Relaxed surfaces of CuNi3Ga (Pnma)

Miller indices refer to the conventional cell with roughly a = 5.0 Å, b = 3.6 Å, c = 12.5 Å. A slab's termination, or an adsorbate's site, needn't be the most stable one. Unless it was free, the lattice is the bulk crystal's, which may come from another functional.

A (015) slab (20 Cu, 20 Ga and 60 Ni atoms, net moment 14.3 μB), relaxed in r2SCAN:
100
Lattice="4.9838 0 0 0 21.8957 0 0 0 22.3313" pbc="T T F"
Ga 4.427 2.112 6.996
Cu 1.827 6.507 7.044
Ga 0.511 8.745 6.989
Ga 3.049 13.06 6.996
Cu 0.665 17.455 7.044
Ga 1.981 19.692 6.989
Ni 1.921 2.138 7.142
Cu 3.104 4.344 7.071
Ni 3.007 8.729 7.146
Ni 0.571 13.086 7.142
Cu 4.371 15.292 7.071
Ni 4.469 19.677 7.146
Ni 0.597 4.32 7.156
Ni 4.307 6.556 7.154
Ni 1.739 10.909 7.154
Ni 4.239 10.896 7.154
Ni 1.895 15.268 7.156
Ni 3.168 17.504 7.154
Ni 3.237 21.844 7.154
Ni 0.753 21.857 7.154
Ni 0.644 1.384 9.122
Cu 1.854 3.556 9.125
Ni 4.309 3.565 9.133
Ni 3.014 5.747 9.113
Ga 0.512 5.755 9.142
Ni 1.729 7.941 9.094
Ni 4.241 7.961 9.118
Ni 0.534 10.118 9.114
Ni 1.848 12.332 9.122
Cu 0.638 14.504 9.125
Ni 3.167 14.513 9.133
Ga 1.98 16.703 9.142
Ni 4.462 16.695 9.113
Ni 0.762 18.888 9.094
Ni 3.235 18.909 9.118
Ni 1.958 21.066 9.114
Cu 3.124 1.393 9.151
Ga 3.004 10.149 9.156
Cu 4.352 12.341 9.151
Ga 4.471 21.097 9.156
Ni 0.527 7.163 11.147
Ga 2.993 7.155 11.149
Ni 1.825 9.337 11.145
Ni 1.965 18.111 11.147
Ga 4.482 18.103 11.149
Ni 0.667 20.285 11.145
Cu 1.846 0.589 11.152
Ni 4.317 0.617 11.186
Ga 0.501 2.799 11.182
Ni 3.019 2.791 11.185
Ni 1.727 4.974 11.163
Ni 4.219 4.98 11.168
Cu 4.338 9.366 11.179
Cu 0.646 11.536 11.152
Ni 3.159 11.565 11.186
Ga 1.99 13.747 11.182
Ni 4.457 13.739 11.185
Ni 0.765 15.922 11.163
Ni 3.256 15.928 11.168
Cu 3.137 20.313 11.179
Ni 1.749 1.993 13.213
Ni 4.221 2.014 13.238
Ni 0.522 4.207 13.218
Ga 3.004 4.199 13.189
Ni 1.817 6.389 13.199
Cu 4.346 6.398 13.206
Cu 0.632 8.561 13.18
Ni 3.136 8.57 13.209
Ga 1.979 10.753 13.176
Ni 4.449 10.784 13.217
Ni 0.743 12.941 13.213
Ni 3.254 12.961 13.238
Ga 4.472 15.147 13.189
Ni 1.97 15.155 13.218
Ni 0.675 17.337 13.199
Cu 3.13 17.346 13.206
Cu 1.86 19.509 13.18
Ni 4.34 19.518 13.209
Ga 0.512 21.701 13.176
Ni 3.026 21.731 13.217
Ni 0.515 1.225 15.186
Ni 1.815 3.398 15.177
Ni 3.089 5.634 15.175
Ni 4.413 7.816 15.189
Ni 0.745 10.006 15.177
Ni 3.245 9.993 15.177
Ni 1.977 12.173 15.186
Ni 0.677 14.346 15.177
Ni 4.387 16.582 15.175
Ni 3.063 18.764 15.189
Ni 4.231 20.94 15.177
Ni 1.747 20.954 15.177
Ga 3.003 1.21 15.342
Cu 4.318 3.447 15.287
Cu 0.613 5.61 15.26
Ga 1.935 7.842 15.336
Ga 4.473 12.157 15.342
Cu 3.157 14.395 15.287
Cu 1.879 16.558 15.26
Ga 0.557 18.79 15.336

A (210) slab (20 Cu, 20 Ga and 60 Ni atoms, net moment 14 μB), relaxed in r2SCAN:
100
Lattice="8.7831 0 0 0 12.3499 0 0 0 22.653" pbc="T T F"
Ga 2.518 8.02 7.059
Ga 6.91 10.505 7.059
Cu 2.591 0.588 7.21
Ga 4.846 1.862 7.212
Ga 0.454 4.313 7.212
Cu 6.983 5.587 7.21
Cu 4.765 6.768 7.202
Ni 6.93 8.058 7.24
Ni 0.328 9.263 7.201
Ni 4.72 9.262 7.201
Ni 2.539 10.467 7.24
Cu 0.374 11.757 7.202
Ni 6.983 0.644 7.313
Ni 2.591 5.531 7.313
Ni 0.369 6.803 7.259
Ni 4.76 11.722 7.259
Ni 0.429 1.882 7.373
Ni 2.666 3.085 7.376
Ni 7.057 3.09 7.376
Ni 4.82 4.293 7.373
Ni 6.178 6.796 9.232
Ni 3.934 8.038 9.204
Ga 8.338 8.024 9.221
Ni 1.737 9.249 9.19
Ni 6.128 9.276 9.19
Ga 3.947 10.501 9.221
Ni 8.326 10.487 9.204
Ni 1.787 11.729 9.232
Ni 4.026 0.639 9.287
Cu 8.401 0.585 9.301
Ni 6.242 1.859 9.343
Ni 1.85 4.316 9.343
Ni 8.418 5.536 9.287
Cu 4.009 5.59 9.301
Cu 1.8 6.782 9.279
Cu 6.192 11.742 9.279
Ga 1.873 1.843 9.368
Ni 4.082 3.094 9.376
Ni 8.473 3.081 9.376
Ga 6.265 4.332 9.368
Ga 5.353 8.015 11.228
Ni 3.144 9.27 11.232
Ni 7.535 9.254 11.232
Ga 0.962 10.51 11.228
Cu 5.422 0.595 11.337
Cu 1.03 5.58 11.337
Ni 3.196 6.808 11.302
Cu 7.603 6.77 11.316
Ni 0.968 8.047 11.271
Ni 5.36 10.478 11.271
Ni 7.587 11.717 11.302
Cu 3.212 11.755 11.316
Ni 1.046 0.633 11.351
Ga 7.672 1.84 11.425
Ni 3.274 1.872 11.382
Ni 1.098 3.096 11.421
Ni 5.49 3.079 11.421
Ga 3.28 4.335 11.425
Ni 7.665 4.303 11.382
Ni 5.438 5.542 11.351
Ga 2.369 8.018 13.285
Ni 6.783 8.034 13.31
Ni 0.16 9.269 13.277
Ni 4.552 9.256 13.277
Ni 2.392 10.491 13.31
Ga 6.76 10.507 13.285
Cu 2.441 0.608 13.374
Ni 6.847 0.621 13.421
Ga 4.687 1.849 13.432
Ni 0.308 1.863 13.449
Ga 0.295 4.326 13.432
Ni 4.699 4.312 13.449
Ni 2.455 5.554 13.421
Cu 6.833 5.567 13.374
Ni 0.216 6.814 13.366
Cu 4.624 6.76 13.352
Ni 4.607 11.711 13.366
Cu 0.233 11.765 13.352
Ni 2.505 3.074 13.463
Ni 6.897 3.101 13.463
Ni 6.042 6.819 15.34
Ni 3.813 8.057 15.28
Ni 1.576 9.26 15.277
Ni 5.968 9.265 15.277
Ni 8.205 10.468 15.28
Ni 1.651 11.706 15.34
Ni 3.873 0.628 15.394
Ni 6.095 1.883 15.413
Ni 1.703 4.292 15.413
Ni 8.265 5.547 15.394
Cu 1.65 6.763 15.443
Ga 8.179 8.037 15.441
Ga 3.788 10.488 15.441
Cu 6.042 11.762 15.443
Cu 8.26 0.593 15.451
Ni 3.914 3.088 15.452
Ni 8.305 3.087 15.452
Cu 3.868 5.582 15.451
Ga 1.724 1.845 15.594
Ga 6.116 4.33 15.594

A (102) slab (12 Cu, 12 Ga and 36 Ni atoms, net moment 5.9 μB), relaxed in r2SCAN with the first 22 atoms held:
60
Lattice="3.6161 0 0 0 15.8705 0 0 0 25.5013" pbc="T T F"
Cu 0.904 7.246 10.675
Ga 2.712 9.084 10.948
Ni 0.904 10.853 11.165
Ga 2.712 12.565 11.341
Ni 0.904 14.238 11.465
Cu 2.712 0.055 11.597
Ni 0.904 1.753 11.697
Ni 2.712 3.467 11.846
Ni 0.904 5.234 12.09
Ni 2.712 7.019 12.352
Ni 0.904 8.852 12.61
Ni 2.712 10.636 12.872
Ni 0.904 12.403 13.116
Ni 2.712 14.118 13.264
Cu 0.904 15.816 13.365
Ni 2.712 1.632 13.497
Ga 0.904 3.306 13.62
Ni 2.712 5.018 13.797
Ga 0.904 6.786 14.013
Cu 2.712 8.625 14.287
Cu 0.904 10.376 14.553
Ga 2.712 12.214 14.826
Ga 2.712 5.99 7.194
Ni 0.904 7.717 7.392
Ga 2.712 9.45 7.455
Ni 0.904 11.06 7.68
Cu 2.712 12.813 7.712
Ni 0.904 14.561 7.921
Ni 2.712 0.355 8.071
Ni 0.904 2.081 8.26
Ni 2.712 3.855 8.426
Ni 0.904 5.676 8.702
Ni 2.712 7.531 9.027
Ni 0.904 9.268 9.261
Ni 2.712 10.998 9.385
Cu 0.904 12.692 9.463
Ni 2.712 14.377 9.608
Ga 0.904 0.194 9.789
Ni 2.712 1.918 9.914
Ga 0.904 3.67 10.109
Cu 2.712 5.486 10.402
Ni 0.904 13.978 15.043
Ga 2.712 15.675 15.187
Ni 0.904 1.499 15.344
Cu 2.712 3.178 15.498
Ni 0.904 4.875 15.578
Ni 2.712 6.605 15.706
Ni 0.904 8.342 15.957
Ni 2.712 10.137 16.229
Ni 0.904 11.957 16.498
Ni 2.712 13.795 16.754
Ni 0.904 15.553 16.937
Ni 2.712 1.32 17.043
Cu 0.904 3.056 17.25
Ni 2.712 4.81 17.283
Ga 0.904 6.416 17.518
Ni 2.712 8.138 17.604
Ga 0.904 9.871 17.838
Cu 2.712 11.733 18.112
Cu 0.904 13.5 18.311

A (010) slab (12 Cu, 12 Ga and 36 Ni atoms, net moment 8.4 μB), relaxed in r2SCAN:
60
Lattice="4.9838 0 0 0 12.3499 0 0 0 23.1802" pbc="T T F"
Ga 0.478 7.995 7.048
Ga 2.97 10.529 7.048
Cu 0.629 0.58 7.066
Cu 3.12 5.595 7.066
Ni 3.132 0.632 7.152
Ni 0.834 3.086 7.17
Ni 3.326 3.089 7.17
Ni 0.64 5.543 7.152
Ni 2.982 8.102 7.157
Ni 0.49 10.423 7.157
Ga 2.007 1.832 8.9
Ni 4.486 1.852 8.86
Ni 1.994 4.323 8.86
Ga 4.499 4.343 8.9
Cu 1.842 6.784 8.875
Ni 4.297 6.813 8.871
Ni 1.708 9.252 8.896
Ni 4.2 9.273 8.896
Ni 1.805 11.712 8.871
Cu 4.334 11.741 8.875
Cu 0.646 0.597 10.689
Ni 3.165 0.622 10.678
Ni 0.787 3.077 10.671
Ni 3.279 3.098 10.671
Ni 0.673 5.553 10.678
Cu 3.137 5.578 10.689
Ga 0.479 8.025 10.689
Ni 3 8.038 10.695
Ni 0.508 10.487 10.695
Ga 2.971 10.5 10.689
Ga 2.013 1.85 12.491
Ni 4.476 1.863 12.485
Ni 1.984 4.312 12.485
Ga 4.505 4.325 12.491
Cu 1.846 6.772 12.491
Ni 4.311 6.797 12.503
Ni 1.705 9.252 12.509
Ni 4.197 9.273 12.509
Ni 1.819 11.728 12.503
Cu 4.338 11.753 12.491
Cu 0.65 0.609 14.306
Ni 3.179 0.638 14.31
Ni 0.784 3.077 14.284
Ni 3.276 3.098 14.284
Ni 0.687 5.537 14.31
Cu 3.142 5.566 14.306
Ga 0.485 8.007 14.28
Ni 2.989 8.027 14.321
Ni 0.497 10.498 14.321
Ga 2.977 10.517 14.28
Ni 4.494 1.927 16.023
Ni 2.002 4.248 16.023
Ni 4.344 6.807 16.028
Ni 1.658 9.261 16.011
Ni 4.15 9.264 16.011
Ni 1.852 11.718 16.028
Ga 2.014 1.82 16.132
Ga 4.506 4.354 16.132
Cu 1.863 6.755 16.114
Cu 4.355 11.77 16.114

A (013) slab (16 Cu, 16 Ga and 48 Ni atoms, net moment 11.3 μB), relaxed in r2SCAN:
80
Lattice="4.9838 0 0 0 16.4379 0 0 0 24.483" pbc="T T F"
Ni 0.622 8.094 7.24
Cu 3.13 8.187 7.187
Ni 1.87 16.313 7.24
Cu 4.346 16.406 7.187
Ga 4.419 6.037 7.546
Ga 3.057 14.256 7.546
Ni 1.926 6.112 7.718
Ni 0.566 14.331 7.718
Ni 3.241 4.048 8.243
Ni 0.745 4.055 8.232
Ni 1.747 12.274 8.232
Ni 4.235 12.267 8.243
Ga 1.985 1.959 8.534
Ga 0.507 10.178 8.534
Ni 4.469 1.94 8.686
Ni 3.006 10.159 8.686
Cu 1.873 8.045 9.286
Ni 4.342 8.087 9.296
Cu 0.619 16.264 9.286
Ni 3.134 16.306 9.296
Ni 0.653 5.929 9.802
Cu 3.145 5.966 9.836
Ni 1.839 14.148 9.802
Cu 4.331 14.185 9.836
Ni 1.957 3.802 10.322
Ni 0.535 12.021 10.322
Ga 4.469 3.824 10.355
Ga 3.007 12.043 10.355
Ni 0.76 1.712 10.843
Ni 1.732 9.931 10.843
Ni 3.238 1.734 10.861
Ni 4.237 9.953 10.861
Ga 0.515 7.811 11.441
Ga 1.977 16.03 11.441
Ni 3.031 7.833 11.462
Ni 4.445 16.052 11.462
Cu 1.856 5.68 11.963
Ni 4.326 5.713 11.993
Cu 0.635 13.899 11.963
Ni 3.15 13.932 11.993
Ni 0.658 3.565 12.49
Cu 3.127 3.599 12.52
Ni 1.834 11.784 12.49
Cu 4.348 11.818 12.52
Ni 1.953 1.446 13.021
Ga 4.469 1.468 13.042
Ni 0.539 9.665 13.021
Ga 3.007 9.687 13.042
Ni 1.746 7.544 13.622
Ni 4.224 7.566 13.64
Ni 0.746 15.763 13.622
Ni 3.252 15.785 13.64
Ga 0.515 5.454 14.128
Ga 1.977 13.673 14.128
Ni 3.027 5.476 14.161
Ni 4.449 13.695 14.161
Cu 1.839 3.312 14.647
Cu 0.653 11.531 14.647
Ni 4.331 3.349 14.681
Ni 3.145 11.568 14.681
Ni 0.642 1.191 15.187
Cu 3.111 1.233 15.197
Ni 1.85 9.41 15.187
Cu 4.364 9.452 15.197
Ni 0.514 7.338 15.797
Ni 1.977 15.557 15.797
Ga 2.999 7.319 15.949
Ga 4.477 15.538 15.949
Ni 1.743 5.231 16.24
Ni 0.749 13.45 16.24
Ni 4.239 5.224 16.251
Ni 3.237 13.443 16.251
Ni 3.058 3.166 16.765
Ni 4.418 11.385 16.765
Ga 0.565 3.242 16.937
Ga 1.927 11.46 16.937
Ni 4.362 1.184 17.243
Ni 3.114 9.403 17.243
Cu 1.854 1.091 17.296
Cu 0.638 9.31 17.296

A (103) slab (16 Cu, 16 Ga and 48 Ni atoms, net moment 8.7 μB), relaxed in r2SCAN:
80
Lattice="3.6161 0 0 0 19.3924 0 0 0 26.7222" pbc="T T F"
Ni 2.712 2.702 7.128
Ni 0.904 1.117 7.318
Ni 2.712 18.84 7.434
Ni 0.904 17.208 7.596
Cu 2.712 15.452 7.72
Ni 0.904 13.723 8.026
Ga 2.712 12.11 8.111
Ni 0.904 10.416 8.364
Cu 0.904 6.809 8.503
Ga 2.712 8.676 8.46
Cu 2.712 4.966 8.555
Ga 0.904 3.18 8.699
Ni 2.712 1.332 8.97
Ga 0.904 19.003 9.192
Ni 2.712 17.336 9.3
Cu 0.904 15.667 9.462
Ni 2.712 13.997 9.712
Ni 0.904 12.283 9.934
Ni 2.712 10.534 10.025
Ni 2.712 6.849 10.146
Ni 0.904 8.711 10.092
Ni 0.904 5.075 10.261
Ni 2.712 3.289 10.447
Ni 0.904 1.583 10.686
Cu 2.712 19.251 10.963
Ni 0.904 17.549 11.156
Ga 2.712 15.906 11.344
Ni 0.904 14.218 11.49
Ga 2.712 12.455 11.639
Cu 0.904 10.581 11.717
Cu 2.712 8.813 11.787
Ga 0.904 6.968 11.857
Ni 2.712 5.21 12.019
Ga 0.904 3.506 12.206
Ni 2.712 1.811 12.459
Cu 0.904 0.108 12.685
Ni 2.712 17.798 12.938
Ni 0.904 16.1 13.13
Ni 2.712 14.342 13.227
Ni 0.904 12.544 13.315
Ni 2.712 10.691 13.408
Ni 0.904 8.893 13.495
Ni 2.712 7.135 13.592
Ni 0.904 5.437 13.784
Cu 2.712 3.735 14.037
Ni 0.904 2.031 14.263
Ga 2.712 0.337 14.516
Ni 0.904 18.025 14.703
Cu 0.904 14.421 14.935
Ga 2.712 16.267 14.865
Cu 2.712 12.653 15.005
Ga 0.904 10.78 15.083
Ni 2.712 9.017 15.232
Ga 0.904 7.329 15.378
Ni 2.712 5.685 15.566
Cu 0.904 3.984 15.76
Ni 2.712 2.259 16.036
Ni 0.904 0.554 16.275
Ni 2.712 18.16 16.461
Ni 2.712 14.523 16.63
Ni 0.904 16.386 16.576
Ni 0.904 12.701 16.697
Ni 2.712 10.952 16.788
Ni 0.904 9.238 17.01
Cu 2.712 7.568 17.26
Ni 0.904 5.898 17.422
Ga 2.712 4.232 17.53
Ni 0.904 2.51 17.752
Ga 2.712 0.663 18.023
Cu 2.712 16.426 18.219
Cu 0.904 18.269 18.167
Ga 0.904 14.559 18.262
Ni 2.712 12.819 18.358
Ga 0.904 11.124 18.612
Ni 2.712 9.512 18.696
Cu 0.904 7.783 19.002
Ni 2.712 6.027 19.126
Ni 0.904 4.395 19.288
Ni 2.712 2.726 19.404
Ni 0.904 1.14 19.594

A (102) slab (12 Cu, 12 Ga and 36 Ni atoms, net moment 6.2 μB), relaxed in r2SCAN:
60
Lattice="3.6161 0 0 0 15.8705 0 0 0 25.5084" pbc="T T F"
Cu 0.904 4.199 7.164
Ga 2.712 5.986 7.422
Ni 0.904 7.723 7.651
Ga 2.712 9.441 7.723
Ni 0.904 11.048 7.949
Cu 2.712 12.815 7.972
Ni 0.904 14.573 8.181
Ni 2.712 0.37 8.331
Ni 0.904 2.1 8.495
Ni 2.712 3.824 8.684
Ni 0.904 5.721 9.03
Ni 2.712 7.523 9.298
Ni 0.904 9.262 9.54
Ni 2.712 10.997 9.645
Cu 0.904 12.701 9.715
Ni 2.712 14.393 9.864
Ga 0.904 0.207 10.056
Ni 2.712 1.912 10.19
Ga 0.904 3.661 10.4
Cu 2.712 5.476 10.688
Cu 0.904 7.236 10.96
Ga 2.712 9.101 11.236
Ni 0.904 10.874 11.422
Ga 2.712 12.573 11.593
Ni 0.904 14.239 11.719
Cu 2.712 0.061 11.874
Ni 0.904 1.765 11.98
Ni 2.712 3.462 12.128
Ni 0.904 5.215 12.37
Ni 2.712 7.01 12.628
Ni 0.904 8.86 12.88
Ni 2.712 10.656 13.139
Ni 0.904 12.409 13.38
Ni 2.712 14.106 13.529
Cu 0.904 15.81 13.635
Ni 2.712 1.632 13.789
Ga 0.904 3.298 13.916
Ni 2.712 4.996 14.086
Ga 0.904 6.77 14.272
Cu 2.712 8.635 14.548
Cu 0.904 10.394 14.821
Ga 2.712 12.209 15.109
Ni 0.904 13.958 15.318
Ga 2.712 15.664 15.452
Ni 0.904 1.477 15.644
Cu 2.712 3.169 15.794
Ni 0.904 4.874 15.864
Ni 2.712 6.608 15.969
Ni 0.904 8.347 16.21
Ni 2.712 10.149 16.478
Ni 0.904 12.046 16.824
Ni 2.712 13.771 17.013
Ni 0.904 15.501 17.178
Ni 2.712 1.298 17.328
Cu 0.904 3.055 17.537
Ni 2.712 4.822 17.56
Ga 0.904 6.429 17.785
Ni 2.712 8.148 17.857
Ga 0.904 9.885 18.087
Cu 2.712 11.671 18.345

A (110) slab (16 Cu, 16 Ga and 48 Ni atoms, net moment 10.1 μB), relaxed in r2SCAN:
80
Lattice="6.1575 0 0 0 12.3499 0 0 0 25.2941" pbc="T T F"
Ga 4.051 8.012 7.172
Cu 4.228 0.59 7.289
Ni 4.07 5.551 7.339
Ni 4.074 10.428 7.292
Ni 4.251 3.143 7.4
Ga 2.108 4.308 7.854
Ni 2.056 6.816 7.949
Ni 2.036 9.253 7.906
Cu 2.139 11.768 7.88
Ni 2.236 1.881 8.027
Ga 0.018 10.528 8.446
Cu 0.048 5.566 8.504
Ni 6.127 8.055 8.53
Ni 0.154 0.641 8.646
Ni 0.193 3.084 8.682
Ni 4.064 9.249 9.333
Ni 4.23 4.323 9.423
Cu 4.156 6.787 9.385
Ni 4.174 11.71 9.36
Ga 4.306 1.837 9.47
Ni 2.003 10.498 10.046
Cu 2.135 0.586 10.118
Ni 2.099 5.536 10.081
Ga 1.987 8.036 10.053
Ni 2.213 3.081 10.154
Ni 6.065 9.28 10.723
Ni 6.147 6.796 10.765
Cu 0.026 11.744 10.811
Ni 0.134 1.855 10.889
Ga 0.121 4.323 10.861
Ni 4.029 8.041 11.51
Ga 4.017 10.503 11.494
Ni 4.165 0.626 11.587
Ni 4.235 3.098 11.621
Cu 4.115 5.578 11.555
Ni 1.918 9.255 12.209
Ni 2.123 4.306 12.32
Cu 2.015 6.766 12.26
Ni 2.016 11.715 12.277
Ga 2.151 1.847 12.369
Ga 6.024 8.022 12.925
Cu 0.002 0.591 13.034
Ni 0.001 5.54 13.017
Ni 6.051 10.481 12.974
Ni 0.099 3.08 13.085
Ni 4.009 6.801 13.707
Ni 3.94 9.273 13.673
Cu 4.059 11.752 13.739
Ni 4.145 1.866 13.784
Ga 4.158 4.328 13.8
Ni 1.883 8.03 14.406
Ga 1.896 10.498 14.433
Ni 2.027 0.621 14.529
Cu 1.991 5.569 14.483
Ni 2.11 3.105 14.572
Ni 5.961 9.256 15.14
Ga 0.03 1.861 15.241
Ni 0.014 4.323 15.248
Cu 6.04 6.761 15.176
Ni 6.075 11.711 15.214
Ga 3.869 8.012 15.824
Cu 4.018 0.612 15.909
Ni 4 5.535 15.934
Ni 3.945 10.498 15.872
Ni 4.111 3.074 15.961
Ni 1.863 6.816 16.649
Ni 1.824 9.258 16.613
Ni 2.048 1.88 16.764
Ga 1.999 4.353 16.848
Cu 1.969 11.741 16.79
Ni 6.118 0.641 17.345
Ni 5.938 8.056 17.267
Ni 6.138 3.078 17.388
Cu 6.036 5.593 17.415
Ga 6.067 10.483 17.44
Ni 3.923 9.318 17.894
Ni 4.101 4.253 18.002
Cu 3.947 6.765 18.005
Ni 4.104 11.726 17.955
Ga 4.124 1.837 18.122

A (011) slab (12 Cu, 12 Ga and 36 Ni atoms, net moment 8.7 μB), relaxed in r2SCAN:
60
Lattice="4.9838 0 0 0 12.8684 0 0 0 23.8594" pbc="T T F"
Ga 4.466 5.358 7.159
Ga 3.01 11.792 7.159
Ni 1.967 5.382 7.267
Ni 0.525 11.816 7.267
Cu 0.615 1.346 7.78
Cu 1.877 7.78 7.78
Ni 3.126 1.314 7.86
Ni 4.35 7.749 7.86
Ni 3.252 3.68 8.438
Ni 4.224 10.115 8.438
Ni 0.739 3.692 8.451
Ni 1.753 10.126 8.451
Ni 0.681 6.092 9.176
Cu 3.147 6.115 9.204
Ni 1.81 12.526 9.176
Cu 4.329 12.55 9.204
Ga 1.962 2.038 9.855
Ni 4.439 2.044 9.852
Ga 0.53 8.472 9.855
Ni 3.036 8.479 9.852
Ni 1.965 4.382 10.52
Ga 4.483 4.403 10.531
Ni 0.527 10.817 10.52
Ga 2.992 10.838 10.531
Ni 3.146 0.362 11.246
Ni 4.33 6.796 11.246
Cu 0.635 0.323 11.255
Cu 1.857 6.757 11.255
Ni 0.755 2.696 11.926
Ni 3.247 2.722 11.934
Ni 1.737 9.13 11.926
Ni 4.229 9.157 11.934
Ni 0.654 5.056 12.613
Cu 3.127 5.095 12.605
Ni 1.838 11.49 12.613
Cu 4.349 11.529 12.605
Ga 1.991 1.015 13.328
Ni 4.457 1.036 13.339
Ga 0.501 7.449 13.328
Ni 3.019 7.47 13.339
Ni 1.947 3.374 14.008
Ga 4.454 3.381 14.004
Ni 0.544 9.808 14.008
Ga 3.022 9.815 14.004
Cu 1.837 5.737 14.655
Ni 4.302 5.76 14.684
Cu 0.655 12.171 14.655
Ni 3.173 12.195 14.684
Ni 0.76 1.738 15.422
Ni 3.231 1.726 15.408
Ni 1.732 8.172 15.422
Ni 4.245 8.16 15.408
Ni 0.634 4.104 15.999
Ni 1.858 10.538 15.999
Cu 3.107 4.072 16.079
Cu 4.369 10.506 16.079
Ni 4.459 0.036 16.592
Ni 3.017 6.47 16.592
Ga 1.974 0.06 16.7
Ga 0.518 6.494 16.7

A (111) slab (16 Cu, 16 Ga and 48 Ni atoms, net moment 10.3 μB), relaxed in r2SCAN:
80
Lattice="6.1575 0 0 2.1236 12.692 0 0 0 25.5253" pbc="T T F"
Ni 6.177 5.41 7.229
Cu 2.079 0.275 7.379
Ni 4.258 4.094 7.649
Cu 6.261 7.875 7.67
Ga 2.034 11.675 7.714
Ni 2.225 2.718 8.012
Ni 4.246 6.491 8.097
Ni 6.153 10.316 8.142
Ni 6.297 1.343 8.362
Ga 2.204 5.162 8.368
Ga 4.104 8.937 8.426
Ni 6.24 12.669 8.695
Ni 6.355 3.735 8.89
Ni 2.158 7.541 8.965
Ni 4.097 11.279 9.059
Ga 4.298 2.327 9.293
Ni 2.045 9.926 9.399
Cu 6.285 6.204 9.488
Cu 2.13 0.979 9.732
Ni 4.242 4.776 9.908
Ni 6.163 8.615 9.964
Cu 2.128 12.346 10.156
Ni 2.22 3.411 10.32
Cu 4.162 7.206 10.431
Ga 6.127 10.998 10.499
Ni 6.279 2.05 10.762
Ni 2.153 5.806 10.855
Ni 4.029 9.614 10.89
Ni 4.162 0.701 11.166
Ga 6.297 4.441 11.33
Ga 1.993 8.25 11.341
Ni 4.127 11.988 11.532
Ni 4.241 3.082 11.752
Ni 6.154 6.889 11.834
Ni 1.998 10.627 11.914
Ga 2.158 1.703 12.191
Cu 4.136 5.512 12.284
Ni 6.049 9.298 12.338
Cu 6.152 0.322 12.562
Ni 2.142 4.094 12.726
Ni 4.015 7.923 12.799
Cu 6.162 11.695 12.964
Ni 6.266 2.719 13.187
Cu 2.021 6.505 13.242
Ga 3.999 10.314 13.334
Ni 4.16 1.39 13.611
Ni 6.161 5.128 13.691
Ni 1.917 8.935 13.773
Ni 2.03 0.029 13.993
Ga 4.164 3.767 14.184
Ga 6.018 7.576 14.195
Ni 1.996 11.316 14.359
Ni 2.128 2.403 14.635
Ni 4.004 6.211 14.671
Ni 6.036 9.967 14.763
Ga 6.188 1.019 15.026
Cu 1.995 4.811 15.094
Ni 3.938 8.606 15.205
Cu 6.153 12.362 15.369
Ni 6.152 3.402 15.561
Ni 1.915 7.241 15.617
Cu 4.028 11.038 15.793
Cu 6.03 5.813 16.038
Ni 4.112 2.091 16.126
Ga 1.859 9.69 16.232
Ni 2.06 0.738 16.466
Ni 4 4.476 16.56
Ni 5.96 8.282 16.635
Ni 2.042 12.04 16.83
Ga 2.053 3.08 17.1
Ga 3.954 6.855 17.157
Ni 6.017 10.674 17.163
Ni 6.162 1.701 17.383
Ni 1.911 5.526 17.428
Ni 3.932 9.299 17.513
Ga 4.124 0.342 17.812
Cu 6.054 4.142 17.855
Ni 1.9 7.923 17.877
Cu 4.078 11.742 18.146
Ni 6.138 6.607 18.297

A (012) slab (16 Cu, 16 Ga and 48 Ni atoms, net moment 11 μB), relaxed in r2SCAN with the first 30 atoms held:
80
Lattice="4.9838 0 0 0 14.3117 0 0 0 27.2579" pbc="T T F"
Cu 0.653 0.059 11.431
Ni 3.168 0.089 11.448
Ni 2.001 4.184 11.751
Ga 4.513 4.183 11.751
Ga 0.471 8.301 12.067
Ni 2.983 8.301 12.067
Ni 1.816 12.396 12.369
Cu 4.33 12.426 12.387
Ni 0.808 2.199 12.684
Ni 3.3 2.216 12.694
Cu 1.838 6.301 12.991
Ni 4.308 6.331 13.008
Ni 0.491 10.426 13.311
Ga 2.963 10.425 13.311
Ga 2.021 0.232 13.627
Ni 4.492 0.231 13.627
Ni 0.676 4.326 13.93
Cu 3.145 4.356 13.947
Ni 1.683 8.441 14.244
Ni 4.175 8.458 14.254
Cu 0.653 12.543 14.551
Ni 3.168 12.573 14.568
Ni 2.001 2.356 14.871
Ga 4.513 2.356 14.871
Ga 0.471 6.474 15.187
Ni 2.983 6.473 15.187
Ni 1.816 10.568 15.49
Cu 4.33 10.598 15.507
Ni 0.808 0.372 15.805
Ni 3.3 0.388 15.814
Ga 3.026 13.938 7.171
Ni 0.543 13.948 7.272
Ni 1.738 12.034 8.119
Ni 4.231 12.032 8.117
Cu 0.634 1.872 8.332
Ni 3.14 1.827 8.408
Ga 4.494 5.93 8.698
Ni 1.998 5.906 8.79
Ga 0.495 10.051 8.86
Ni 2.997 10.113 9.009
Ni 1.83 14.219 9.285
Cu 4.348 14.237 9.315
Ni 3.282 3.994 9.549
Ni 0.77 4.002 9.562
Cu 1.816 8.114 9.792
Ni 4.297 8.137 9.83
Ni 0.523 12.212 10.207
Ga 2.992 12.252 10.237
Ga 1.991 2.062 10.516
Ni 4.468 2.064 10.508
Ni 0.69 6.163 10.83
Cu 3.162 6.198 10.85
Ni 1.707 10.241 11.118
Ni 4.219 10.26 11.124
Cu 1.841 4.493 16.114
Ni 4.326 4.516 16.134
Ni 0.515 8.591 16.43
Ga 2.993 8.579 16.429
Ga 2.01 12.717 16.753
Ni 4.481 12.72 16.759
Ni 0.674 2.527 17.043
Cu 3.135 2.548 17.049
Ni 1.708 6.638 17.402
Ni 4.214 6.63 17.393
Cu 0.658 10.724 17.635
Ni 3.173 10.741 17.667
Ga 4.464 0.541 17.937
Ni 1.961 0.56 17.967
Ni 3.046 4.683 18.24
Ga 0.538 4.761 18.381
Ni 1.85 8.807 18.535
Cu 4.358 8.764 18.607
Ni 0.761 12.917 18.949
Ni 3.239 12.917 18.933
Ni 4.391 2.739 19.151
Cu 1.887 2.767 19.224
Ni 4.46 10.987 19.681
Ga 1.977 10.985 19.793
Ni 0.68 0.795 19.976
Cu 3.152 0.818 20.056
